Relaxed structures: Pnma YScO3(001) on Pnma Sb2Se3(100)

2 cells of YScO3(001) on 2 of Sb2Se3(100), with [010] along [010]; the film is strained by +1.8% and +1.2% in the plane and −1.1% along its normal. The learned potential PET-MAD placed the film on the substrate, for up to three pairs of terminations. DFT then relaxed up to 6 Å on each side of the interface, with the rest of the substrate held and the rest of the film rigid, and the same atoms of each slab alone.

The strained slab of Pnma YScO3(001) alone (84 O, 28 Sc and 28 Y atoms), relaxed in r2SCAN+rVV10:
140
Lattice="7.983 0 0 0 11.6356 0 0 0 30.72" pbc="T T F"
O 3.198 4.907 6.586
O 6.777 4.905 6.588
O 3.196 10.662 6.589
O 6.782 10.665 6.588
O 0.995 6.71 6.828
O 0.997 0.637 7.077
Y 0.995 10.024 7.169
Y 4.987 3.845 7.261
Y 4.99 9.626 7.296
Sc 2.977 0.891 7.405
Sc 7 0.893 7.406
Y 0.997 4.426 7.436
Sc 2.955 6.749 7.359
Sc 7.018 6.748 7.358
O 4.989 1.546 7.573
O 4.987 7.347 7.662
O 2.435 2.848 8.357
O 7.542 2.848 8.359
O 2.435 8.669 8.374
O 7.537 8.671 8.374
O 2.479 5.845 9.076
O 7.488 5.849 9.079
O 2.725 0.155 9.215
O 7.252 0.156 9.215
O 4.987 4.432 9.326
O 4.988 10.184 9.349
Y 0.998 1.529 9.822
Y 0.995 7.376 9.853
Sc 2.983 4.008 10.021
Sc 6.992 4.008 10.024
Sc 2.975 9.861 10.012
Sc 7.001 9.863 10.015
Y 4.988 0.732 10.157
Y 4.991 6.576 10.156
O 0.996 3.702 10.693
O 0.996 9.577 10.684
O 3.56 8.101 11.023
O 6.419 8.101 11.024
O 3.588 2.317 11.055
O 6.387 2.317 11.056
O 3.532 5.192 11.679
O 6.434 5.193 11.678
O 3.532 11.01 11.679
O 6.434 11.011 11.678
O 0.997 0.818 11.992
O 0.997 6.636 11.992
Y 4.985 3.685 12.57
Y 4.985 9.503 12.57
Sc 2.995 1.157 12.688
Sc 6.986 1.157 12.687
Sc 2.995 6.974 12.688
Sc 6.986 6.975 12.687
Y 1.003 4.448 12.803
Y 1.003 10.265 12.803
O 4.988 1.491 13.381
O 4.988 7.309 13.381
O 2.453 2.937 13.698
O 7.535 2.94 13.699
O 2.453 8.755 13.698
O 7.535 8.758 13.699
O 2.454 0.03 14.357
O 7.535 0.032 14.356
O 2.454 5.848 14.357
O 7.535 5.85 14.356
O 4.989 4.399 14.673
O 4.989 10.217 14.673
Y 1.005 1.54 15.252
Y 1.005 7.358 15.252
Sc 2.993 4.068 15.366
Sc 6.985 4.066 15.367
Sc 2.993 9.886 15.366
Sc 6.985 9.884 15.367
Y 4.985 0.776 15.482
Y 4.985 6.594 15.482
O 0.996 3.729 16.061
O 0.996 9.546 16.061
O 3.531 2.284 16.375
O 6.433 2.285 16.378
O 3.531 8.101 16.375
O 6.433 8.103 16.378
O 3.532 5.192 17.038
O 6.434 5.193 17.037
O 3.532 11.01 17.038
O 6.434 11.011 17.037
O 0.997 0.818 17.351
O 0.997 6.636 17.351
Y 4.985 3.685 17.929
Y 4.985 9.503 17.929
Sc 2.995 1.157 18.047
Sc 6.986 1.157 18.046
Sc 2.995 6.974 18.047
Sc 6.986 6.975 18.046
Y 1.003 4.448 18.162
Y 1.003 10.265 18.162
O 4.988 1.491 18.74
O 4.988 7.309 18.74
O 2.453 2.937 19.057
O 7.535 2.94 19.058
O 2.453 8.755 19.057
O 7.535 8.758 19.058
O 2.411 0.025 19.692
O 7.573 0.026 19.69
O 2.411 5.843 19.692
O 7.573 5.844 19.69
O 4.99 4.41 20.025
O 4.99 10.227 20.025
Y 1.002 1.56 20.59
Y 1.002 7.378 20.59
Sc 3.011 4.107 20.713
Sc 6.97 4.109 20.711
Sc 3.011 9.925 20.713
Sc 6.97 9.927 20.711
Y 4.987 0.774 20.898
Y 4.987 6.592 20.898
O 0.998 3.724 21.384
O 0.998 9.542 21.384
O 3.424 2.255 21.623
O 6.542 2.265 21.627
O 3.424 8.072 21.623
O 6.542 8.083 21.627
O 3.552 5.282 22.347
O 6.429 5.287 22.345
O 3.552 11.1 22.347
O 6.429 11.105 22.345
O 0.999 0.773 23.103
O 0.999 6.591 23.103
Sc 3.03 1.397 23.381
Sc 6.953 1.397 23.376
Y 4.994 3.78 23.369
Y 1 4.292 23.447
Sc 3.03 7.215 23.381
Sc 6.953 7.215 23.376
Y 4.994 9.598 23.369
Y 1 10.11 23.447
O 4.99 1.523 23.849
O 4.99 7.341 23.849
O 2.794 3.26 24.149
O 7.189 3.261 24.146
O 2.794 9.078 24.149
O 7.189 9.079 24.146
